Relaxed structures: Pm-3m ScRh3(111) on I4122 CdAs2(100)

3 cells of ScRh3(111) on 2 of CdAs2(100), with [11-2] along [01-1]; the film is strained by −1.4% and −3.1% in the plane and +1.5% along its normal. The learned potential PET-MAD placed the film on the substrate, for up to three pairs of terminations. DFT then relaxed up to 6 Å on each side of the interface, with the rest of the substrate held and the rest of the film rigid, and the same atoms of each slab alone.

The interface (48 As, 24 Cd, 54 Rh and 18 Sc atoms), relaxed in r2SCAN+rVV10:
144
Lattice="4.7008 7.9968 0 -4.7008 7.9968 0 0 0 50.4" pbc="T T F"
Cd 0.081 0.507 7.371
Cd 0.081 8.504 7.371
As -2.71 10.205 7.459
As 1.991 10.205 7.459
As 0.592 3.607 8.898
As 0.592 11.603 8.898
As -1.85 8.545 9.07
As 2.851 8.545 9.07
As -0.537 2.097 10.467
As -0.538 10.094 10.467
Cd 2.3 4.062 10.885
Cd 2.3 12.059 10.885
Cd -3.612 8.087 11.149
Cd 1.089 8.087 11.149
As -0.594 5.995 11.51
As -0.594 13.991 11.51
As 0.588 4.482 13.008
As -1.763 7.513 13.008
As 2.938 7.513 13.008
As 0.588 12.479 13.008
As -2.938 5.998 14.523
As 1.763 5.998 14.523
Cd 0 0 15.007
Cd -1.175 3.998 15.007
Cd 0 7.997 15.007
Cd -1.175 11.995 15.007
As -2.938 9.996 15.491
As 1.763 9.996 15.491
As 0.588 3.514 17.006
As -1.763 8.481 17.006
As 2.938 8.481 17.006
As 0.588 11.511 17.006
As -0.588 1.999 18.521
As -0.588 9.996 18.521
Cd -2.35 3.998 19.005
Cd 2.35 3.998 19.005
Cd -3.526 7.997 19.005
Cd 1.175 7.997 19.005
As -0.588 5.998 19.489
As -0.588 13.994 19.489
As 0.588 4.482 21.005
As -1.763 7.513 21.005
As 2.938 7.513 21.005
As 0.588 12.479 21.005
As -2.938 5.998 22.52
As 1.763 5.998 22.52
Cd 0 0 23.004
Cd -1.175 3.998 23.004
Cd 0 7.997 23.004
Cd -1.175 11.995 23.004
As -2.938 9.996 23.488
As 1.763 9.996 23.488
As 0.588 3.514 25.003
As -1.763 8.481 25.003
As 2.938 8.481 25.003
As 0.588 11.511 25.003
As -0.762 2.067 26.516
As -0.674 10.12 26.542
Cd -2.188 4.517 26.577
Cd 1.07 8.089 27.017
As -0.579 14.02 27.032
Cd 2.001 4.206 27.162
Cd -2.353 7.514 27.454
As -0.271 5.924 27.921
As -0.016 0.349 28.198
As 0.486 12.245 28.505
Cd -1.514 3.564 29.373
Cd 2.922 6.255 29.438
As 1.614 8.889 29.847
As 1.468 3.614 29.883
As -1.613 8.954 29.866
As -3.309 6.08 29.991
Sc -0.06 6.212 31.328
Sc -0.062 11.62 31.448
Sc -0.113 0.908 31.472
Rh -0.046 8.908 31.634
Rh -0.098 3.576 31.703
Rh 2.293 4.935 31.727
Rh 2.278 7.546 31.734
Rh -2.403 7.582 31.674
Rh -2.417 10.234 31.68
Rh 2.3 10.287 31.669
Rh -2.367 4.891 31.806
Rh -0.123 14.269 31.775
Rh -0.847 2.24 33.931
Rh 1.452 6.259 33.941
Rh -0.838 7.565 33.882
Rh -3.234 8.909 33.895
Rh -0.847 10.261 33.897
Rh 1.459 11.57 33.942
Sc 1.483 3.6 33.996
Rh -0.833 4.947 33.966
Sc -3.221 6.232 34.028
Rh 3.849 7.612 33.981
Sc 1.512 8.925 33.981
Rh -0.862 12.891 33.958
Rh 0.699 2.251 36.207
Sc -1.655 3.586 36.21
Rh 0.696 4.913 36.235
Rh -1.649 6.254 36.223
Sc 3.041 6.251 36.216
Rh -3.998 7.587 36.223
Rh 0.696 7.589 36.205
Sc -1.649 8.916 36.176
Rh 3.044 8.92 36.226
Rh 0.697 10.246 36.21
Rh -1.653 11.58 36.214
Rh 0.692 12.914 36.231
Sc -0.105 0.922 38.497
Rh -0.105 3.587 38.497
Rh -2.456 4.921 38.497
Rh 2.245 4.919 38.496
Sc -0.105 6.253 38.497
Rh -2.456 7.585 38.496
Rh 2.245 7.586 38.497
Rh -0.105 8.918 38.497
Rh -2.456 10.252 38.497
Rh 2.245 10.251 38.496
Sc -0.105 11.584 38.497
Rh -0.105 14.249 38.497
Sc 1.443 3.59 40.727
Sc -3.258 6.255 40.727
Sc 1.443 8.921 40.727
Rh -0.911 2.261 40.761
Rh -0.912 4.913 40.761
Rh 1.456 6.253 40.763
Rh -0.911 7.592 40.761
Rh 3.788 7.579 40.761
Rh -3.245 8.918 40.763
Rh -0.912 10.244 40.761
Rh 1.456 11.584 40.763
Rh -0.911 12.923 40.761
Rh 0.651 2.261 42.959
Rh 0.648 4.915 42.961
Rh -1.714 6.253 42.961
Rh -4.053 7.58 42.961
Rh 0.651 7.593 42.959
Rh 2.987 8.918 42.961
Rh 0.648 10.246 42.961
Rh -1.714 11.584 42.961
Rh 0.651 12.924 42.959
Sc -1.703 3.589 43.065
Sc 2.998 6.254 43.065
Sc -1.703 8.92 43.065

The strained slab of Pm-3m ScRh3(111) alone (54 Rh and 18 Sc atoms), relaxed in r2SCAN+rVV10:
72
Lattice="4.7008 7.9968 0 -4.7008 7.9968 0 0 0 25.6" pbc="T T F"
Sc -0.07 0.925 7.088
Sc -0.07 6.256 7.088
Sc -0.07 11.587 7.088
Rh -0.031 3.59 7.2
Rh -2.411 4.928 7.195
Rh 2.29 4.919 7.195
Rh -2.411 7.584 7.195
Rh 2.29 7.593 7.195
Rh -0.031 8.922 7.2
Rh 2.29 10.25 7.195
Rh -2.411 10.259 7.195
Rh -0.031 14.253 7.2
Rh -0.864 2.247 9.388
Sc 1.485 3.591 9.429
Rh -0.864 4.935 9.388
Sc -3.216 6.257 9.429
Rh 1.467 6.256 9.387
Rh -0.864 7.578 9.388
Rh 3.837 7.601 9.388
Rh -3.234 8.922 9.387
Sc 1.485 8.922 9.429
Rh -0.864 10.266 9.388
Rh 1.467 11.588 9.387
Rh -0.864 12.909 9.388
Rh 0.692 2.261 11.649
Rh 0.692 4.92 11.649
Rh -4.009 7.586 11.649
Rh 0.692 7.592 11.649
Rh 0.692 10.252 11.649
Rh 0.692 12.923 11.649
Sc -1.664 3.591 11.668
Rh -1.658 6.256 11.652
Sc 3.037 6.257 11.668
Sc -1.664 8.922 11.668
Rh 3.042 8.922 11.652
Rh -1.658 11.588 11.652
Sc -0.11 0.925 13.939
Rh -0.11 3.591 13.939
Rh -2.461 4.924 13.939
Rh 2.24 4.923 13.938
Sc -0.11 6.257 13.939
Rh -2.461 7.588 13.938
Rh 2.24 7.59 13.939
Rh -0.11 8.922 13.939
Rh -2.461 10.255 13.939
Rh 2.24 10.254 13.938
Sc -0.11 11.588 13.939
Rh -0.11 14.253 13.939
Rh -0.916 2.264 16.203
Sc 1.438 3.593 16.17
Rh -0.917 4.917 16.203
Sc -3.263 6.259 16.17
Rh 1.452 6.256 16.205
Rh -0.916 7.596 16.203
Rh 3.784 7.582 16.203
Rh -3.249 8.922 16.205
Sc 1.438 8.925 16.17
Rh -0.917 10.248 16.203
Rh 1.452 11.587 16.205
Rh -0.916 12.927 16.203
Rh 0.646 2.265 18.401
Rh 0.643 4.918 18.403
Rh -1.719 6.256 18.403
Rh -4.058 7.584 18.403
Rh 0.646 7.596 18.401
Rh 2.982 8.922 18.403
Rh 0.643 10.249 18.403
Rh -1.719 11.588 18.403
Rh 0.646 12.927 18.401
Sc -1.708 3.592 18.507
Sc 2.993 6.258 18.507
Sc -1.708 8.924 18.507
